Relaxed structures: Im-3m W(100) on Im-3m Mo(100)

1 cell of W(100) on 1 of Mo(100), with [010] along [001]; the film is strained by −0.3% and −0.3% in the plane and +0.3% along its normal. The learned potential PET-MAD placed the film on the substrate, for up to three pairs of terminations. DFT then relaxed up to 6 Å on each side of the interface, with the rest of the substrate held and the rest of the film rigid, and the same atoms of each slab alone.

The interface (Mo8W8), relaxed in r2SCAN+rVV10:
16
Lattice="3.1488 0 0 0 3.1488 0 0 0 38.4" pbc="T T F"
Mo 1.584 1.579 7.521
Mo 0.003 0 8.874
Mo 1.577 1.576 10.534
Mo 0 0 12.067
Mo 1.574 1.576 13.661
Mo 3.147 0.002 15.199
Mo 1.572 1.577 16.781
Mo 3.146 0.004 18.337
W 1.571 1.579 19.91
W 3.145 0.005 21.495
W 1.57 1.579 23.076
W 3.144 0.005 24.66
W 1.57 1.58 26.248
W 3.145 0.005 27.796
W 1.572 1.58 29.448
W 0.002 0.005 30.851

The slab of Im-3m Mo(100) alone (Mo8), relaxed in r2SCAN+rVV10:
8
Lattice="3.1488 0 0 0 3.1488 0 0 0 24" pbc="T T F"
Mo 1.584 1.579 6.659
Mo 0.003 0 8.011
Mo 1.577 1.576 9.671
Mo 0 0 11.204
Mo 1.574 1.575 12.801
Mo 3.148 0.001 14.319
Mo 1.573 1.575 15.954
Mo 0.002 0.003 17.316

The strained slab of Im-3m W(100) alone (W8), relaxed in r2SCAN+rVV10:
8
Lattice="3.1488 0 0 0 3.1488 0 0 0 24" pbc="T T F"
W 1.57 1.582 6.627
W 3.144 0.008 8.027
W 1.57 1.582 9.641
W 3.144 0.008 11.207
W 1.569 1.583 12.801
W 3.144 0.008 14.349
W 1.572 1.583 16.001
W 0.001 0.008 17.404
